Relaxed structures: I-42d CuGaS2(101) on Ia-3 La2O3(110)

3 cells of CuGaS2(101) on 1 of La2O3(110), with [13-1] along [1-1-1]; the film is strained by +0.7% and −3.4% in the plane and +1.0% along its normal. The learned potential PET-MAD placed the film on the substrate, for up to three pairs of terminations. DFT then relaxed up to 6 Å on each side of the interface, with the rest of the substrate held and the rest of the film rigid, and the same atoms of each slab alone.

The interface (30 Cu, 30 Ga, 40 La, 60 O and 60 S atoms), relaxed in r2SCAN+rVV10:
220
Lattice="9.8162 0 0 -3.2721 9.2548 0 0 0 56" pbc="T T F"
O 5.573 0.933 6.641
La 1.867 5.608 6.59
O 5.866 8.563 6.686
La 4.71 3.201 6.83
O 4.21 5.542 6.773
La -1.835 7.83 6.798
O -0.43 5.976 6.881
La 7.859 1.274 6.992
O 2.182 3.456 6.993
O 6.941 3.511 7.088
O -0.828 9.176 8.306
La 4.751 7.072 8.388
O 2.235 6.875 8.47
O -0.577 2.401 8.616
La -1.573 4.601 8.611
O 7.155 6.83 8.711
La 1.604 9.248 8.662
La 1.767 2.192 8.924
O 4.268 2.349 8.943
O 7.274 0.117 8.958
O 7.106 3.474 10.534
O 4.337 5.976 10.524
La -1.453 7.955 10.502
O -0.543 5.659 10.644
La 8.341 1.429 10.699
La 1.822 6.041 10.7
O 2.224 3.686 10.772
O 0.866 8.359 10.836
O 0.886 0.883 10.851
La 4.739 3.617 10.909
O 4.167 9.246 12.381
La 7.994 4.759 12.453
O -2.488 7.166 12.47
O 4.056 2.019 12.591
La 1.636 2.314 12.681
La 4.908 6.941 12.681
O -0.784 2.609 12.77
O 2.488 6.716 12.892
La 1.822 9.123 12.909
O 5.649 4.636 12.981
La 8.367 1.025 14.456
O 2.377 3.726 14.527
O -0.895 5.52 14.542
O 1.041 0.953 14.617
La 4.722 3.207 14.685
La -1.823 7.834 14.685
O 5.993 1.169 14.842
O 5.503 7.937 14.827
O 0.551 8.241 14.752
La 1.45 5.916 14.913
O 5.76 4.558 16.388
O 8.775 2.271 16.478
La 1.45 2.446 16.46
O 2.721 7.071 16.599
La 4.908 0 16.688
La -1.636 4.627 16.688
O 3.823 2.184 16.778
La 5.095 6.809 16.917
O -2.231 6.984 16.899
O 0.784 4.697 16.988
O 1.041 1.318 18.549
La 5.095 3.339 18.464
O 0.551 8.085 18.535
O 5.993 1.014 18.624
La 8.367 1.421 18.692
La 1.822 6.048 18.692
O 7.439 3.735 18.835
O 4.167 5.529 18.849
O 5.503 8.302 18.76
La -1.823 8.23 18.92
O 0.859 4.596 20.357
La 4.719 0.131 20.512
O 4.105 2.533 20.543
O 7.344 6.659 20.643
La 1.637 2.284 20.687
La 4.926 6.954 20.677
O 2.512 7.256 20.709
O 8.986 2.039 20.933
La -1.469 4.488 20.92
O -0.891 9.253 20.931
La 1.847 5.643 22.385
O 4.338 5.511 22.517
O 5.613 8.331 22.648
O 5.646 0.979 22.765
La 4.686 3.212 22.784
O 2.251 3.276 22.769
O 7.098 3.641 22.817
La -1.787 7.849 22.768
O -0.492 5.808 22.851
La 8.007 1.29 22.985
O 2.43 7.26 23.903
O 2.757 0.243 24.012
O -0.424 2.601 24.229
O 7.011 6.483 24.43
La 4.779 6.917 24.387
La -1.545 4.646 24.581
La 1.677 9.115 24.738
La 1.72 2.165 24.764
O 3.725 3.23 25.253
O 4.118 9.129 25.378
S 0.62 0.085 26.52
S 6.417 3.177 26.47
S 1.615 6.393 26.556
Ga 4.259 2.942 26.956
Ga 4.981 9.045 26.972
S 5.17 6.764 27.532
S 4.079 0.678 27.611
S -0.167 3.566 27.615
Ga 0.079 5.74 27.97
Ga 2.01 0.016 28.24
Ga 3.162 6.148 28.231
Ga 7.57 2.944 28.344
S 3.315 3.946 28.794
S 7.578 0.768 28.916
S -1.314 7.08 28.995
Cu 5.42 0.242 29.399
Cu 1.22 3.322 29.431
Cu 6.386 6.361 29.396
S 6.732 4.197 30.049
S 2.335 7.298 30.045
S 1.251 1.137 30.079
Cu 4.61 3.584 30.632
Cu 0.224 6.641 30.589
Cu 8.985 0.466 30.659
S 4.733 1.394 31.247
S 0.377 4.458 31.246
S 5.799 7.54 31.259
Ga 2.64 0.769 31.84
Ga 8.078 3.844 31.845
Ga 3.698 6.931 31.84
S 8.197 1.654 32.439
S 3.834 4.739 32.439
S -0.528 7.824 32.439
Ga 6.095 1.045 33.047
Ga 1.732 4.13 33.047
Ga 7.186 7.215 33.047
S 1.86 1.944 33.635
S 7.313 5.029 33.635
S 2.951 8.114 33.635
Cu -0.26 1.361 34.233
Cu 5.194 4.446 34.233
Cu 0.831 7.531 34.233
S 5.344 2.253 34.831
S 0.982 5.338 34.831
S 6.435 8.423 34.831
Cu 3.23 1.658 35.428
Cu -1.132 4.743 35.428
Cu 4.321 7.828 35.428
S 8.836 2.554 36.028
S 4.474 5.639 36.028
S 0.111 8.723 36.028
Ga 6.733 1.947 36.618
Ga 2.37 5.032 36.618
Ga -1.992 8.117 36.618
S 2.496 2.846 37.22
S -1.867 5.931 37.22
S 3.586 9.016 37.22
Ga 0.394 2.237 37.828
Ga 5.847 5.322 37.828
Ga 1.484 8.407 37.828
S 0.521 0.051 38.416
S 5.975 3.136 38.416
S 1.612 6.221 38.416
Cu 3.855 2.553 39.013
Cu -0.508 5.638 39.013
Cu 4.946 8.723 39.013
S 4.006 0.36 39.612
S -0.357 3.445 39.612
S 5.097 6.53 39.612
Cu 7.345 2.85 40.208
Cu 2.982 5.935 40.208
Cu -1.38 9.02 40.208
S 7.498 0.66 40.809
S 3.135 3.745 40.809
S -1.228 6.83 40.809
Ga 5.394 0.054 41.398
Ga 1.032 3.139 41.398
Ga 6.485 6.223 41.398
S 1.157 0.953 42
S 6.611 4.038 42
S 2.248 7.123 42
Ga 8.871 0.344 42.608
Ga 4.508 3.429 42.608
Ga 0.146 6.514 42.608
S 4.636 1.243 43.196
S 0.273 4.327 43.196
S 5.727 7.412 43.196
Cu 2.516 0.66 43.794
Cu 7.97 3.744 43.794
Cu 3.607 6.829 43.794
S 8.121 1.552 44.393
S 3.758 4.637 44.393
S -0.605 7.721 44.393
Cu 6.005 0.947 44.991
Cu 1.643 4.032 44.991
Cu 7.096 7.117 44.991
S 1.793 1.839 45.589
S 7.247 4.925 45.589
S 2.884 8.009 45.589
Ga -0.302 1.216 46.165
Ga 5.151 4.301 46.165
Ga 0.788 7.386 46.165
S 5.203 2.107 46.774
S 0.84 5.192 46.774
S 6.294 8.277 46.774
Ga 3.086 1.558 47.49
Ga -1.277 4.643 47.49
Ga 4.177 7.728 47.49
S 8.582 2.373 47.914
S 4.219 5.457 47.914
S -0.144 8.542 47.914
Cu 6.625 1.258 48.254
Cu 2.262 4.343 48.254
Cu -2.101 7.428 48.254
Cu 0.645 2.414 48.903
Cu 6.098 5.498 48.903
Cu 1.735 8.583 48.903
S 2.673 2.529 49.473
S -1.689 5.614 49.473
S 3.764 8.698 49.473

The strained slab of I-42d CuGaS2(101) alone (30 Cu, 30 Ga and 60 S atoms), relaxed in r2SCAN+rVV10:
120
Lattice="9.8162 0 0 -3.2721 9.2548 0 0 0 36" pbc="T T F"
S 0.669 0.304 6.5
S 6.122 3.39 6.5
S 1.759 6.474 6.501
S 4.162 0.468 7.545
S -0.2 3.552 7.544
S 5.253 6.637 7.544
Ga 4.402 2.657 7.608
Ga 0.039 5.742 7.608
Ga 5.493 8.827 7.608
Ga 7.525 3.068 8.208
Ga 3.162 6.152 8.209
Ga -1.201 9.237 8.209
S 7.522 0.858 8.923
S 3.159 3.943 8.924
S -1.204 7.028 8.924
Cu 5.398 0.195 9.437
Cu 1.036 3.28 9.437
Cu 6.489 6.365 9.437
S 1.272 1.093 10.063
S 6.725 4.178 10.062
S 2.363 7.263 10.062
Cu 8.967 0.487 10.634
Cu 4.604 3.572 10.633
Cu 0.242 6.657 10.633
S 4.725 1.378 11.269
S 0.362 4.463 11.269
S 5.816 7.548 11.269
Ga 2.624 0.75 11.858
Ga 8.077 3.835 11.858
Ga 3.714 6.92 11.858
S 8.198 1.643 12.458
S 3.835 4.727 12.458
S -0.528 7.812 12.458
Ga 6.096 1.034 13.066
Ga 1.733 4.119 13.066
Ga 7.187 7.204 13.066
S 1.861 1.932 13.653
S 7.314 5.017 13.653
S 2.951 8.102 13.653
Cu -0.259 1.349 14.251
Cu 5.194 4.434 14.251
Cu 0.832 7.519 14.251
S 5.345 2.241 14.85
S 0.982 5.326 14.85
S 6.436 8.411 14.85
Cu 3.231 1.647 15.446
Cu -1.132 4.732 15.446
Cu 4.322 7.816 15.446
S 8.837 2.542 16.047
S 4.474 5.627 16.047
S 0.112 8.712 16.047
Ga 6.734 1.935 16.636
Ga 2.371 5.02 16.636
Ga -1.992 8.105 16.636
S 2.496 2.834 17.238
S -1.866 5.919 17.238
S 3.587 9.004 17.238
Ga 0.394 2.226 17.846
Ga 5.848 5.311 17.846
Ga 1.485 8.396 17.846
S 0.522 0.039 18.434
S 5.975 3.124 18.434
S 1.613 6.209 18.434
Cu 3.856 2.541 19.032
Cu -0.507 5.626 19.032
Cu 4.947 8.711 19.032
S 4.006 0.348 19.63
S -0.356 3.433 19.63
S 5.097 6.518 19.63
Cu 7.346 2.838 20.227
Cu 2.983 5.923 20.227
Cu -1.38 9.008 20.227
S 7.499 0.649 20.827
S 3.136 3.734 20.827
S -1.227 6.819 20.827
Ga 5.395 0.042 21.417
Ga 1.032 3.127 21.417
Ga 6.486 6.212 21.417
S 1.158 0.941 22.019
S 6.611 4.026 22.019
S 2.248 7.111 22.019
Ga 8.872 0.333 22.627
Ga 4.509 3.417 22.627
Ga 0.146 6.502 22.627
S 4.637 1.231 23.215
S 0.274 4.316 23.215
S 5.727 7.401 23.215
Cu 2.517 0.648 23.812
Cu 7.971 3.733 23.812
Cu 3.608 6.818 23.812
S 8.121 1.54 24.411
S 3.759 4.625 24.411
S -0.604 7.71 24.411
Cu 6.006 0.935 25.01
Cu 1.643 4.02 25.01
Cu 7.097 7.105 25.01
S 1.794 1.828 25.607
S 7.247 4.913 25.607
S 2.884 7.998 25.607
Ga -0.301 1.204 26.184
Ga 5.152 4.289 26.184
Ga 0.789 7.374 26.184
S 5.204 2.096 26.792
S 0.841 5.181 26.792
S 6.295 8.266 26.792
Ga 3.086 1.547 27.509
Ga -1.276 4.632 27.509
Ga 4.177 7.717 27.509
S 8.583 2.361 27.933
S 4.22 5.446 27.933
S -0.143 8.531 27.933
Cu 6.626 1.247 28.273
Cu 2.263 4.332 28.273
Cu -2.1 7.417 28.273
Cu 0.645 2.402 28.921
Cu 6.099 5.487 28.921
Cu 1.736 8.572 28.921
S 2.674 2.517 29.492
S -1.689 5.602 29.492
S 3.765 8.687 29.492

The interface (30 Cu, 30 Ga, 40 La, 60 O and 60 S atoms), relaxed in r2SCAN+rVV10:
220
Lattice="9.8162 0 0 -3.2721 9.2548 0 0 0 56" pbc="T T F"
La 4.711 0.272 6.629
O 4.1 2.507 6.641
O 0.89 4.561 6.573
O 7.115 6.402 6.773
La 4.948 6.988 6.834
La 1.665 2.4 6.861
O 2.652 7.501 6.853
La -1.365 4.477 7.019
O -0.659 2.122 7.11
O 2.568 0.045 7.184
La 1.816 5.771 8.35
O 5.628 8.332 8.516
O 5.627 0.937 8.602
O 4.325 5.663 8.556
La -1.796 7.83 8.639
La 4.753 3.272 8.736
O 7.13 3.611 8.832
O -0.551 5.779 8.833
La 8.031 1.32 8.947
O 2.262 3.368 8.881
O -0.788 9.168 10.431
O 2.236 6.903 10.496
La 4.723 7.082 10.528
La 4.898 0.006 10.734
O -0.532 2.456 10.654
La -1.616 4.638 10.734
O 7.094 6.813 10.784
La 1.826 2.185 10.944
O 4.312 2.358 10.944
O 7.343 0.053 11.027
La -1.45 7.966 12.485
O 7.095 3.458 12.556
O -0.551 5.642 12.646
O 4.314 5.945 12.571
La 8.367 1.421 12.713
La 1.822 6.048 12.713
O 2.231 3.675 12.781
O 0.895 0.901 12.871
La 4.722 3.602 12.942
O 0.895 8.362 12.856
O 4.167 9.246 14.417
La 7.994 4.759 14.489
O -2.488 7.166 14.507
O 4.056 2.019 14.628
La 1.636 2.314 14.717
La 4.908 6.941 14.717
O -0.784 2.609 14.807
O 2.488 6.716 14.928
La 1.822 9.123 14.946
O 5.649 4.636 15.017
La 8.367 1.025 16.493
O 2.377 3.726 16.564
O -0.895 5.52 16.578
O 1.041 0.953 16.653
La 4.722 3.207 16.721
La -1.823 7.834 16.721
O 0.551 8.241 16.789
O 5.993 1.169 16.878
La 1.45 5.916 16.949
O 5.503 7.937 16.864
O 5.76 4.558 18.424
O 8.775 2.271 18.514
La 1.45 2.446 18.496
O 2.721 7.071 18.635
La 4.908 0 18.725
La -1.636 4.627 18.725
O 3.823 2.184 18.814
O -2.231 6.984 18.935
O 0.784 4.697 19.025
La 5.095 6.809 18.953
La 5.099 3.346 20.503
O 6.008 1.013 20.632
O 1.084 1.34 20.617
O 0.524 8.038 20.552
La 8.368 1.429 20.717
La 1.824 6.033 20.746
O 4.135 5.54 20.822
O 5.517 8.313 20.765
O 7.466 3.783 20.876
La -1.846 8.244 20.941
O 4.008 2.506 22.45
La 4.702 0.114 22.485
O 0.982 4.663 22.677
O 7.355 6.721 22.726
La 4.845 6.929 22.742
La 1.678 2.313 22.778
O -0.699 2.15 22.861
O 2.416 7.235 22.866
La -1.428 4.558 22.956
O 2.328 0.011 23.107
O 4.018 5.247 24.063
O 5.825 0.99 24.251
O 5.667 8.5 24.316
O 7.123 3.502 24.394
La 4.879 3.159 24.63
La 1.911 5.67 24.575
La 7.96 1.325 24.694
La -2.011 7.979 24.662
O 2.511 3.021 25.129
O -0.789 5.858 25.312
S 5.912 5.332 26.495
S 1.385 8.267 26.488
S 0.251 1.778 26.675
Ga 2.201 2.83 26.919
Ga -1.681 5.63 26.898
S 6.661 1.889 27.616
S 2.376 4.99 27.66
S -2.007 7.832 27.706
Ga 3.111 8.945 27.651
Ga 4.528 5.512 28.215
Ga -0.019 8.617 28.264
Ga 8.777 2.373 28.384
S 3.203 1.611 28.686
S -1.026 4.586 28.827
S 4.407 7.713 28.928
Cu 5.264 2.189 29.436
Cu 1.042 5.285 29.475
Cu 6.515 8.326 29.49
S -0.209 1.237 30.146
S 5.253 4.374 30.059
S 0.852 7.478 30.061
Cu 1.949 1.891 30.58
Cu 7.39 4.949 30.586
Cu 2.966 8.082 30.634
S 6.101 1.025 31.234
S 1.766 4.076 31.252
S 7.224 7.126 31.275
Ga 3.863 4.711 31.834
Ga 8.202 1.628 31.872
Ga -0.506 7.799 31.851
S 2.654 0.735 32.441
S 8.107 3.82 32.441
S 3.744 6.905 32.441
Ga 4.756 1.344 33.049
Ga 0.393 4.429 33.049
Ga 5.846 7.514 33.049
S 8.991 0.445 33.636
S 4.628 3.53 33.636
S 0.265 6.615 33.636
Cu 1.294 1.028 34.234
Cu 6.748 4.113 34.234
Cu 2.385 7.198 34.234
S 5.506 0.136 34.833
S 1.144 3.221 34.833
S 6.597 6.306 34.833
Cu 7.62 0.731 35.429
Cu 3.258 3.816 35.429
Cu -1.105 6.901 35.429
S 7.468 2.921 36.03
S 3.105 6.005 36.03
S -1.258 9.09 36.03
Ga 4.118 0.443 36.619
Ga -0.245 3.527 36.619
Ga 5.208 6.612 36.619
S 3.992 2.628 37.221
S -0.37 5.713 37.221
S 5.083 8.798 37.221
Ga 0.641 0.152 37.829
Ga 6.094 3.237 37.829
Ga 1.732 6.322 37.829
S 0.513 2.338 38.417
S 5.967 5.423 38.417
S 1.604 8.508 38.417
Cu 2.633 2.921 39.015
Cu -1.73 6.006 39.015
Cu 3.724 9.091 39.015
S 6.845 2.029 39.613
S 2.482 5.114 39.613
S -1.881 8.199 39.613
Cu -0.857 2.624 40.21
Cu 4.596 5.709 40.21
Cu 0.233 8.794 40.21
S 3.353 1.729 40.81
S -1.01 4.814 40.81
S 4.444 7.899 40.81
Ga 5.456 2.336 41.4
Ga 1.094 5.421 41.4
Ga 6.547 8.505 41.4
S -0.123 1.437 42.002
S 5.331 4.521 42.002
S 0.968 7.606 42.002
Ga 1.98 2.045 42.61
Ga 7.433 5.13 42.61
Ga 3.07 8.215 42.61
S 6.215 1.147 43.198
S 1.852 4.231 43.198
S -2.511 7.316 43.198
Cu 8.334 1.73 43.795
Cu 3.972 4.815 43.795
Cu -0.391 7.899 43.795
S 2.73 0.838 44.394
S 8.184 3.922 44.394
S 3.821 7.007 44.394
Cu 4.846 1.442 44.992
Cu 0.483 4.527 44.992
Cu 5.936 7.612 44.992
S 9.058 0.55 45.59
S 4.695 3.635 45.59
S 0.332 6.72 45.59
Ga 1.337 1.173 46.167
Ga 6.79 4.258 46.167
Ga 2.427 7.343 46.167
S 5.648 0.282 46.775
S 1.285 3.367 46.775
S 6.738 6.452 46.775
Ga 7.765 0.831 47.491
Ga 3.402 3.916 47.491
Ga -0.961 7.001 47.491
S 2.269 0.017 47.916
S 7.722 3.102 47.916
S 3.359 6.186 47.916
Cu 4.226 1.131 48.255
Cu -0.137 4.216 48.255
Cu 5.317 7.301 48.255
Cu 5.843 3.061 48.904
Cu 1.481 6.146 48.904
Cu -2.882 9.23 48.904
S 3.815 2.946 49.475
S -0.548 6.03 49.475
S 4.905 9.116 49.475

The interface (30 Cu, 30 Ga, 40 La, 60 O and 60 S atoms), relaxed in r2SCAN+rVV10:
220
Lattice="9.8162 0 0 -3.2721 9.2548 0 0 0 57.6" pbc="T T F"
O 5.573 0.933 7.314
La 1.867 5.608 7.264
O 4.21 5.542 7.446
O 5.866 8.563 7.36
La 4.71 3.201 7.503
La -1.835 7.83 7.471
O -0.43 5.976 7.554
La 7.859 1.274 7.666
O 2.182 3.456 7.667
O 6.941 3.511 7.761
O -0.828 9.176 8.979
O 2.235 6.875 9.144
La 4.751 7.072 9.062
O -0.577 2.401 9.289
La -1.573 4.601 9.284
La 1.604 9.248 9.335
O 7.155 6.83 9.385
O 7.274 0.117 9.632
La 1.767 2.192 9.597
O 4.268 2.349 9.616
O 7.106 3.474 11.208
O 4.337 5.976 11.197
La -1.453 7.955 11.175
O -0.543 5.659 11.318
La 8.341 1.429 11.373
O 2.224 3.686 11.446
La 1.822 6.041 11.374
O 0.886 0.883 11.524
O 0.866 8.359 11.509
La 4.739 3.617 11.582
La 7.994 4.759 13.126
O -2.488 7.166 13.144
O 4.167 9.246 13.054
O 4.056 2.019 13.265
La 1.636 2.314 13.354
O -0.784 2.609 13.444
La 4.908 6.941 13.354
O 2.488 6.716 13.565
La 1.822 9.123 13.583
O 5.649 4.636 13.655
La 8.367 1.025 15.13
O 2.377 3.726 15.201
O -0.895 5.52 15.215
O 1.041 0.953 15.29
La 4.722 3.207 15.358
La -1.823 7.834 15.358
O 0.551 8.241 15.426
O 5.993 1.169 15.516
O 5.503 7.937 15.501
La 1.45 5.916 15.587
La 1.45 2.446 17.134
O 5.76 4.558 17.062
O 8.775 2.271 17.151
O 2.721 7.071 17.272
La 4.908 0 17.362
La -1.636 4.627 17.362
O 3.823 2.184 17.451
La 5.095 6.809 17.59
O -2.231 6.984 17.573
O 0.784 4.697 17.662
La 5.095 3.339 19.137
O 1.041 1.318 19.223
O 0.551 8.085 19.208
O 5.993 1.014 19.298
La 8.367 1.421 19.366
La 1.822 6.048 19.366
O 5.503 8.302 19.434
O 7.439 3.735 19.508
O 4.167 5.529 19.523
La -1.823 8.23 19.594
O 0.873 4.6 21.072
La 4.715 0.135 21.159
O 4.046 2.535 21.17
O 7.333 6.634 21.304
La 1.633 2.282 21.413
La 4.903 6.955 21.358
O 2.495 7.246 21.417
O 9.004 2.076 21.581
La -1.443 4.482 21.591
O -0.915 9.225 21.604
La 1.832 5.676 23.137
O 5.648 0.947 23.283
O 4.32 5.608 23.277
O 5.649 8.338 23.275
La 4.726 3.249 23.394
La -1.817 7.833 23.37
O 2.306 3.326 23.546
La 8.035 1.299 23.65
O 7.128 3.662 23.552
O -0.563 5.772 23.575
O 2.562 0.252 24.583
O 2.259 7.192 24.807
O -0.309 2.618 24.928
La 4.629 7.108 25.118
La 4.901 0.043 25.341
La -1.547 4.575 25.301
La 1.856 2.139 25.508
O 7.022 6.617 25.481
O 7.295 0.07 25.629
O 4.307 2.443 25.62
Cu -1.903 7.64 26.678
Cu 4.232 3.756 26.921
Cu 8.085 0.465 27.285
S 8.012 2.693 27.712
S 3.775 5.722 27.651
S -0.746 9.113 27.69
Cu 5.617 6.369 28.705
Cu 0.004 3.38 28.803
S 0.264 5.588 28.805
Cu 4.39 0.2 28.888
S 5.726 8.583 28.924
S 4.618 2.412 28.959
Ga 2.418 5.96 29.437
Ga 6.764 2.959 29.523
Ga -1.978 9.21 29.558
S 2.328 8.157 30.126
S 1.182 2.138 30.183
S 6.683 5.151 30.174
Ga -1.027 5.837 30.681
Ga 3.296 2.752 30.778
Ga 4.377 8.909 30.755
S 3.152 4.928 31.344
S -1.218 8.007 31.338
S 7.507 1.822 31.36
Cu -0.21 2.472 31.94
Cu 5.273 5.528 31.908
Cu 0.919 8.594 31.869
S 4.049 1.524 32.539
S -0.315 4.661 32.518
S 5.142 7.712 32.535
Cu 6.16 2.17 33.121
Cu 1.797 5.254 33.121
Cu -2.566 8.339 33.121
S 0.554 1.274 33.722
S 6.007 4.359 33.722
S 1.645 7.444 33.722
Ga 2.657 1.881 34.311
Ga -1.706 4.966 34.311
Ga 3.748 8.051 34.311
S 6.895 0.982 34.913
S 2.532 4.067 34.913
S -1.831 7.152 34.913
Ga 8.997 1.591 35.521
Ga 4.634 4.676 35.521
Ga 0.271 7.76 35.521
S 3.416 0.692 36.109
S -0.947 3.777 36.109
S 4.506 6.862 36.109
Cu 5.535 1.275 36.707
Cu 1.173 4.36 36.707
Cu 6.626 7.445 36.707
S -0.069 0.383 37.305
S 5.384 3.468 37.305
S 1.022 6.553 37.305
Cu 2.045 0.978 37.902
Cu 7.498 4.063 37.902
Cu 3.136 7.148 37.902
S 6.255 0.082 38.502
S 1.893 3.167 38.502
S 7.346 6.252 38.502
Ga 8.359 0.689 39.092
Ga 3.996 3.774 39.092
Ga -0.367 6.859 39.092
S 8.233 2.875 39.694
S 3.87 5.96 39.694
S -0.492 9.045 39.694
Ga 4.882 0.399 40.302
Ga 0.519 3.484 40.302
Ga 5.973 6.569 40.302
S 4.754 2.585 40.89
S 0.392 5.67 40.89
S 5.845 8.755 40.89
Cu 1.42 0.083 41.487
Cu 6.874 3.168 41.487
Cu 2.511 6.253 41.487
S 1.27 2.276 42.086
S 6.723 5.361 42.086
S 2.36 8.446 42.086
Cu 3.384 2.871 42.682
Cu -0.979 5.956 42.682
Cu 4.474 9.041 42.682
S 7.594 1.975 43.283
S 3.231 5.06 43.283
S -1.132 8.145 43.283
Ga -0.119 2.582 43.873
Ga 5.335 5.667 43.873
Ga 0.972 8.752 43.873
S 4.118 1.683 44.475
S -0.244 4.768 44.475
S 5.209 7.853 44.475
Ga 6.22 2.292 45.083
Ga 1.858 5.377 45.083
Ga -2.505 8.462 45.083
S 0.66 1.399 45.663
S 6.113 4.484 45.663
S 1.75 7.569 45.663
Cu 2.757 2.04 46.295
Cu -1.606 5.125 46.295
Cu 3.848 8.21 46.295
S 7.008 1.148 46.874
S 2.645 4.233 46.874
S -1.717 7.318 46.874
Cu 9.17 1.635 47.509
Cu 4.807 4.72 47.509
Cu 0.444 7.805 47.509
S 3.6 0.784 47.997
S -0.762 3.869 47.997
S 4.691 6.954 47.997
Ga 5.672 1.525 48.723
Ga 1.309 4.61 48.723
Ga 6.763 7.695 48.723
Ga 1.966 1.536 49.303
Ga 7.419 4.621 49.303
Ga 3.057 7.706 49.303
S -0.011 0.567 49.415
S 5.442 3.651 49.415
S 1.079 6.737 49.415
S 6.462 0.306 50.422
S 2.099 3.391 50.422
S -2.264 6.476 50.422

The strained slab of I-42d CuGaS2(101) alone (30 Cu, 30 Ga and 60 S atoms), relaxed in r2SCAN+rVV10:
120
Lattice="9.8162 0 0 -3.2721 9.2548 0 0 0 36" pbc="T T F"
S 7.875 2.925 6.512
S 3.513 6.01 6.512
S -0.85 9.095 6.512
Cu 8.44 0.965 7.036
Cu 4.077 4.05 7.036
Cu -0.285 7.135 7.036
Cu 4.281 0.05 7.727
Cu -0.082 3.135 7.727
Cu 5.371 6.22 7.727
S 4.651 2.277 8.06
S 0.288 5.362 8.06
S 5.742 8.447 8.06
Ga 6.814 2.963 8.496
Ga 2.451 6.048 8.496
Ga -1.912 9.133 8.496
S 1.165 2.06 9.203
S 6.619 5.145 9.203
S 2.256 8.23 9.203
Ga 3.253 2.741 9.831
Ga -1.11 5.826 9.831
Ga 4.344 8.911 9.831
S 7.498 1.841 10.396
S 3.135 4.926 10.396
S -1.228 8.011 10.396
Cu -0.201 2.428 10.982
Cu 5.253 5.513 10.982
Cu 0.89 8.598 10.982
S 4.029 1.534 11.602
S -0.334 4.619 11.602
S 5.12 7.704 11.602
Cu 6.149 2.156 12.188
Cu 1.786 5.241 12.188
Cu -2.577 8.326 12.188
S 0.543 1.261 12.789
S 5.996 4.346 12.789
S 1.633 7.431 12.789
Ga 2.646 1.868 13.378
Ga -1.717 4.952 13.378
Ga 3.737 8.037 13.378
S 6.883 0.969 13.98
S 2.521 4.053 13.98
S -1.842 7.138 13.98
Ga 8.985 1.577 14.588
Ga 4.623 4.662 14.588
Ga 0.26 7.747 14.588
S 3.405 0.678 15.176
S -0.958 3.764 15.176
S 4.495 6.848 15.176
Cu 5.524 1.262 15.774
Cu 1.161 4.346 15.774
Cu 6.615 7.431 15.774
S -0.08 0.369 16.372
S 5.373 3.454 16.372
S 1.011 6.539 16.372
Cu 2.034 0.964 16.969
Cu 7.487 4.049 16.969
Cu 3.125 7.134 16.969
S 6.244 0.069 17.569
S 1.881 3.154 17.569
S 7.335 6.239 17.569
Ga 8.347 0.676 18.159
Ga 3.985 3.761 18.159
Ga -0.378 6.846 18.159
S 8.222 2.862 18.761
S 3.859 5.947 18.761
S -0.504 9.031 18.761
Ga 4.871 0.385 19.369
Ga 0.508 3.47 19.369
Ga 5.961 6.555 19.369
S 4.743 2.572 19.956
S 0.38 5.657 19.956
S 5.834 8.742 19.956
Cu 1.409 0.07 20.554
Cu 6.863 3.155 20.554
Cu 2.5 6.24 20.554
S 1.259 2.263 21.153
S 6.712 5.348 21.153
S 2.349 8.432 21.153
Cu 3.373 2.857 21.749
Cu -0.99 5.942 21.749
Cu 4.463 9.027 21.749
S 7.583 1.962 22.35
S 3.22 5.047 22.35
S -1.143 8.132 22.35
Ga -0.13 2.569 22.939
Ga 5.323 5.654 22.939
Ga 0.96 8.739 22.939
S 4.107 1.67 23.541
S -0.256 4.755 23.541
S 5.198 7.84 23.541
Ga 6.209 2.279 24.149
Ga 1.846 5.363 24.149
Ga -2.516 8.448 24.149
S 0.649 1.386 24.73
S 6.102 4.471 24.73
S 1.739 7.556 24.73
Cu 2.746 2.027 25.362
Cu -1.617 5.112 25.362
Cu 3.837 8.197 25.362
S 6.997 1.135 25.941
S 2.634 4.219 25.941
S -1.729 7.304 25.941
Cu 9.159 1.622 26.576
Cu 4.796 4.707 26.576
Cu 0.433 7.792 26.576
S 3.589 0.77 27.064
S -0.774 3.855 27.064
S 4.68 6.94 27.064
Ga 5.661 1.512 27.79
Ga 1.298 4.597 27.79
Ga 6.751 7.682 27.79
Ga 1.955 1.523 28.37
Ga 7.408 4.608 28.37
Ga 3.045 7.693 28.37
S -0.023 0.553 28.482
S 5.431 3.638 28.482
S 1.068 6.723 28.482
S 6.451 0.292 29.489
S 2.088 3.377 29.489
S -2.275 6.462 29.489
